Relaxed structures: R3m NiS(10-11) on P42/m La2Pd2O5(110)

2 cells of NiS(10-11) on 1 of La2Pd2O5(110), with [10-1-2] along [001]; the film is strained by −0.3% and −4.1% in the plane and +2.2% along its normal. The learned potential PET-MAD placed the film on the substrate, for up to three pairs of terminations. DFT then relaxed up to 6 Å on each side of the interface, with the rest of the substrate held and the rest of the film rigid, and the same atoms of each slab alone.

The interface (20 La, 24 Ni, 50 O, 20 Pd and 24 S atoms), relaxed in r2SCAN+rVV10:
138
Lattice="5.6108 0 0 0 9.4439 0 0 0 48" pbc="T T F"
O 1.453 3.623 6.668
O 4.158 3.625 6.669
La 5.61 8.304 6.823
Pd 2.804 5.053 7.062
O 1.409 6.567 7.447
O 4.201 6.567 7.443
La 2.806 1.966 7.697
Pd 0 3.375 8
O 1.38 9.398 8.196
O 4.235 9.397 8.205
Pd 5.609 6.077 8.847
La 2.805 7.661 9.158
O 1.378 2.851 9.45
O 4.235 2.854 9.45
Pd 2.804 4.278 9.829
La 0.001 0.751 10.119
O 1.435 5.715 10.268
O 4.174 5.717 10.267
O 1.434 8.496 11.238
O 4.178 8.498 11.239
La -0.001 3.983 11.386
Pd 2.805 0.453 11.765
O 1.36 1.863 12.149
O 4.251 1.863 12.149
La 2.805 6.471 12.375
Pd 0 8.094 12.662
O 1.403 4.722 13.115
O 4.208 4.722 13.115
Pd 0 1.349 13.568
La 2.805 2.973 13.855
O 1.36 7.581 14.081
O 4.251 7.581 14.081
Pd 2.805 8.991 14.464
La 0 5.462 14.863
O 1.445 0.966 14.978
O 4.165 0.966 14.978
O 1.445 3.756 15.974
O 4.165 3.756 15.974
La 0 8.704 16.088
Pd 2.805 5.175 16.487
O 1.36 6.585 16.871
O 4.251 6.585 16.871
La 2.805 1.748 17.097
Pd 0 3.372 17.384
O 1.403 0 17.837
O 4.208 0 17.837
Pd 0 6.072 18.29
La 2.805 7.695 18.577
O 1.36 2.859 18.803
O 4.251 2.859 18.803
Pd 2.805 4.269 19.186
La 0 0.74 19.585
O 1.445 5.688 19.7
O 4.165 5.688 19.7
O 1.445 8.478 20.696
O 4.165 8.478 20.696
La 0 3.982 20.81
Pd 2.805 0.453 21.209
O 1.36 1.863 21.593
O 4.251 1.863 21.593
La 2.805 6.471 21.819
Pd 0 8.094 22.106
O 1.403 4.722 22.559
O 4.208 4.722 22.559
Pd 0 1.349 23.012
La 2.805 2.973 23.299
O 1.36 7.581 23.525
O 4.251 7.581 23.525
Pd 2.805 8.991 23.908
La 0.004 5.477 24.301
O 1.43 0.945 24.421
O 4.177 0.947 24.423
O 1.466 3.788 25.371
O 4.167 3.776 25.371
La 5.598 8.675 25.608
Pd 2.823 5.189 25.926
O 1.383 6.583 26.373
O 4.263 6.585 26.391
La 2.778 1.696 26.482
Pd 0.016 3.394 26.75
O 1.337 0.001 27.361
O 4.196 9.437 27.379
Pd 0.029 6.037 27.816
O 4.202 2.839 28.066
O 1.432 2.865 28.083
La 2.794 7.648 28.113
Pd 2.855 4.278 28.564
La 5.547 1.104 28.945
O 1.574 5.738 29.124
O 4.138 5.756 29.135
S 2.517 0.489 30.223
S 0.046 3.939 30.517
Ni 1.908 4.896 30.841
S 5.289 7.894 30.884
Ni 4.527 5.711 31.064
Ni 1.644 8.358 31.701
Ni 3.88 9.369 31.764
Ni 1.652 1.395 32.019
Ni 4.425 3.503 32.127
S 2.55 6.493 32.219
S 2.327 3.44 32.36
S 5.165 1.524 32.457
S 5.093 5.224 33.285
S 2.34 0.007 33.491
Ni 1.626 5.034 33.77
Ni 4.37 0.325 34.12
Ni 0.888 1.468 34.547
Ni 3.635 6.274 34.528
Ni 3.692 3.852 34.586
Ni 0.886 8.456 34.734
S 1.684 3.434 35.355
S 1.664 6.577 35.381
S 4.507 8.081 35.422
S 4.565 2.008 35.502
S 1.377 0.334 36.428
S 4.182 5.056 36.428
Ni 3.521 0.333 36.747
Ni 0.716 5.054 36.747
Ni 5.472 1.565 37.639
Ni 2.667 3.82 37.635
Ni 2.667 6.287 37.639
Ni 5.472 8.542 37.635
S 3.41 1.855 38.355
S 0.604 3.533 38.354
S 0.605 6.577 38.355
S 3.409 8.255 38.354
S 0.421 0.33 39.505
S 3.227 5.052 39.505
Ni 2.566 0.331 39.895
Ni 5.372 5.053 39.895
Ni 4.556 1.733 40.336
Ni 1.751 3.65 40.334
Ni 1.75 6.455 40.336
Ni 4.557 8.372 40.334
S 2.725 2.029 41.355
S 5.529 3.356 41.356
S 5.53 6.751 41.355
S 2.724 8.078 41.356

The strained slab of R3m NiS(10-11) alone (24 Ni and 24 S atoms), relaxed in r2SCAN+rVV10:
48
Lattice="5.6108 0 0 0 9.4439 0 0 0 25.6" pbc="T T F"
S 2.014 0.3 7.181
S 5.543 4.691 7.356
Ni 1.942 4.947 7.967
S 5.021 8 8.181
Ni 3.598 0.131 8.546
Ni 4.337 6.041 8.527
Ni 4.303 3.691 8.849
Ni 1.424 8.42 8.828
Ni 1.472 1.424 8.948
S 4.977 1.681 9.119
S 2.245 3.403 9.32
S 2.364 6.537 9.327
S 5.019 5.074 10.44
S 2.271 0.151 10.491
Ni 1.572 5.002 10.816
Ni 4.394 0.41 10.866
Ni 0.876 1.5 11.617
Ni 3.651 3.827 11.646
Ni 3.586 6.27 11.602
Ni 0.839 8.506 11.713
S 4.412 8.184 12.28
S 4.5 1.948 12.442
S 1.644 3.433 12.39
S 1.591 6.588 12.391
S 1.358 0.33 13.452
S 4.164 5.052 13.452
Ni 3.503 0.328 13.772
Ni 0.698 5.05 13.772
Ni 5.454 1.561 14.663
Ni 2.648 3.815 14.659
Ni 2.648 6.283 14.663
Ni 5.454 8.537 14.659
S 3.392 1.851 15.379
S 0.586 3.529 15.378
S 0.587 6.572 15.379
S 3.391 8.251 15.378
S 0.403 0.326 16.529
S 3.209 5.048 16.529
Ni 2.548 0.327 16.919
Ni 5.353 5.049 16.919
Ni 4.537 1.728 17.36
Ni 1.733 3.646 17.359
Ni 1.732 6.45 17.36
Ni 4.539 8.368 17.359
S 2.706 2.025 18.379
S 5.511 3.352 18.38
S 5.512 6.747 18.379
S 2.705 8.074 18.38

The interface (20 La, 24 Ni, 50 O, 20 Pd and 24 S atoms), relaxed in r2SCAN+rVV10:
138
Lattice="5.6108 0 0 0 9.4439 0 0 0 50.4" pbc="T T F"
La 5.61 5.403 6.978
O 1.379 3.662 7.589
O 4.235 3.664 7.588
Pd 2.806 5.02 8.082
O 1.386 6.418 8.486
O 4.229 6.42 8.483
La 2.805 1.714 8.82
Pd 0 3.331 9.074
O 1.459 0.063 9.498
O 4.153 0.066 9.502
Pd 5.61 6.051 9.965
La 2.808 7.794 10.134
O 1.374 2.885 10.48
O 4.239 2.888 10.48
Pd 2.805 4.304 10.847
La 0.002 0.679 11.145
O 1.433 5.707 11.348
O 4.176 5.708 11.348
O 1.452 8.47 12.345
O 4.162 8.474 12.346
La 5.61 3.951 12.469
Pd 2.805 0.453 12.847
O 1.36 1.863 13.23
O 4.251 1.863 13.23
La 2.805 6.471 13.456
Pd 0 8.094 13.743
O 1.403 4.722 14.196
O 4.208 4.722 14.196
Pd 0 1.349 14.649
La 2.805 2.973 14.936
O 1.36 7.581 15.162
O 4.251 7.581 15.162
Pd 2.805 8.991 15.546
La 0 5.462 15.945
O 1.445 0.966 16.059
O 4.165 0.966 16.059
O 1.445 3.756 17.055
O 4.165 3.756 17.055
La 0 8.704 17.17
Pd 2.805 5.175 17.569
O 1.36 6.585 17.952
O 4.251 6.585 17.952
La 2.805 1.748 18.178
Pd 0 3.372 18.465
O 1.403 0 18.918
O 4.208 0 18.918
Pd 0 6.072 19.371
La 2.805 7.695 19.658
O 1.36 2.859 19.884
O 4.251 2.859 19.884
Pd 2.805 4.269 20.268
La 0 0.74 20.667
O 1.445 5.688 20.781
O 4.165 5.688 20.781
O 1.445 8.478 21.777
O 4.165 8.478 21.777
La 0 3.982 21.892
Pd 2.805 0.453 22.291
O 1.36 1.863 22.674
O 4.251 1.863 22.674
La 2.805 6.471 22.9
Pd 0 8.094 23.187
O 1.403 4.722 23.64
O 4.208 4.722 23.64
Pd 0 1.349 24.093
La 2.805 2.973 24.38
O 1.36 7.581 24.606
O 4.251 7.581 24.606
Pd 2.805 8.991 24.99
La 0.002 5.511 25.366
O 1.447 0.966 25.492
O 4.165 0.964 25.494
O 1.458 3.773 26.449
O 4.168 3.769 26.455
La 0.004 8.745 26.735
Pd 2.813 5.162 27.011
O 1.397 6.579 27.381
O 4.227 6.579 27.388
La 2.818 1.621 27.705
Pd 0.013 3.409 27.814
O 4.157 9.349 28.371
O 1.47 9.351 28.358
Pd 0.011 6.09 28.762
La 2.806 7.719 29.129
O 1.405 2.995 29.224
O 4.246 2.992 29.236
Pd 2.827 4.389 29.635
O 1.404 5.712 30.175
O 4.24 5.72 30.192
La 0.021 3.913 30.902
S 2.699 3.139 32.171
S 0.6 8.031 32.342
Ni 2.594 7.823 33.042
Ni 4.215 3.212 33.637
Ni 4.965 6.786 33.617
S 0.063 4.804 33.801
Ni 4.936 9.114 33.756
Ni 2.114 1.941 34.002
Ni 2.152 4.4 33.954
S 0.012 1.659 34.071
S 2.904 9.419 34.343
S 3.025 6.298 34.472
S 0.024 7.867 35.502
S 2.905 3.156 35.586
Ni 5.064 3.028 35.879
Ni 2.196 7.865 35.88
Ni 1.502 1.895 36.743
Ni 4.218 6.613 36.66
Ni 1.49 4.336 36.781
Ni 4.263 9.052 36.754
S 5.046 4.673 37.353
S 5.095 1.506 37.467
S 2.23 6.273 37.471
S 2.254 9.406 37.471
S 2.001 3.092 38.535
S 4.806 7.814 38.535
Ni 4.146 3.091 38.855
Ni 1.34 7.813 38.855
Ni 0.486 1.856 39.743
Ni 0.486 4.324 39.747
Ni 3.291 6.578 39.743
Ni 3.291 9.045 39.747
S 4.034 1.569 40.462
S 4.035 4.613 40.463
S 1.228 6.291 40.462
S 1.229 9.335 40.463
S 1.046 3.088 41.612
S 3.851 7.81 41.612
Ni 3.191 3.089 42.002
Ni 0.385 7.811 42.002
Ni 5.181 1.686 42.442
Ni 5.18 4.49 42.443
Ni 2.376 6.408 42.442
Ni 2.375 9.213 42.443
S 0.544 0.065 43.462
S 3.348 1.393 43.464
S 3.349 4.787 43.462
S 0.543 6.114 43.464

The slab of P42/m La2Pd2O5(110) alone (20 La, 50 O and 20 Pd atoms), relaxed in r2SCAN+rVV10:
90
Lattice="5.6108 0 0 0 9.4439 0 0 0 38.4" pbc="T T F"
La 5.61 5.403 7.261
O 1.379 3.662 7.872
O 4.235 3.664 7.871
Pd 2.806 5.02 8.365
O 1.386 6.418 8.769
O 4.229 6.42 8.767
La 2.805 1.714 9.103
Pd 0 3.331 9.358
O 1.459 0.063 9.781
O 4.153 0.066 9.786
Pd 5.61 6.051 10.249
La 2.808 7.794 10.417
O 1.374 2.885 10.764
O 4.239 2.888 10.763
Pd 2.805 4.304 11.13
La 0.002 0.679 11.428
O 1.433 5.707 11.632
O 4.176 5.708 11.632
O 1.452 8.47 12.629
O 4.162 8.474 12.629
La 5.61 3.951 12.753
Pd 2.805 0.453 13.13
O 1.36 1.863 13.514
O 4.251 1.863 13.514
La 2.805 6.471 13.739
Pd 0 8.094 14.027
O 1.403 4.722 14.48
O 4.208 4.722 14.48
Pd 0 1.349 14.933
La 2.805 2.973 15.22
O 1.36 7.581 15.446
O 4.251 7.581 15.446
Pd 2.805 8.991 15.829
La 0 5.462 16.228
O 1.445 0.966 16.342
O 4.165 0.966 16.342
O 1.445 3.756 17.339
O 4.165 3.756 17.339
La 0 8.704 17.453
Pd 2.805 5.175 17.852
O 1.36 6.585 18.235
O 4.251 6.585 18.235
La 2.805 1.748 18.461
Pd 0 3.372 18.748
O 1.403 0 19.201
O 4.208 0 19.201
Pd 0 6.072 19.655
La 2.805 7.695 19.942
O 1.36 2.859 20.168
O 4.251 2.859 20.168
Pd 2.805 4.269 20.551
La 0 0.74 20.95
O 1.445 5.688 21.064
O 4.165 5.688 21.064
O 1.445 8.478 22.061
O 4.165 8.478 22.061
La 0 3.982 22.175
Pd 2.805 0.453 22.574
O 1.36 1.863 22.957
O 4.251 1.863 22.957
La 2.805 6.471 23.183
Pd 0 8.094 23.47
O 1.403 4.722 23.924
O 4.208 4.722 23.924
Pd 0 1.349 24.377
La 2.805 2.973 24.664
O 1.36 7.581 24.89
O 4.251 7.581 24.89
Pd 2.805 8.991 25.273
La 0 5.506 25.637
O 1.452 0.974 25.787
O 4.159 0.974 25.788
O 1.441 3.755 26.767
O 4.17 3.755 26.767
La 0 8.765 26.969
Pd 2.805 5.154 27.279
O 1.374 6.574 27.648
O 4.236 6.574 27.648
La 2.806 1.643 27.977
Pd 0 3.415 28.143
O 1.459 9.371 28.64
O 4.151 9.372 28.641
Pd -0.001 6.122 29.052
La 2.805 7.713 29.301
O 1.386 3.024 29.614
O 4.224 3.025 29.613
Pd 2.805 4.428 29.999
O 1.375 5.763 30.532
O 4.235 5.763 30.531
La 0 3.997 31.133
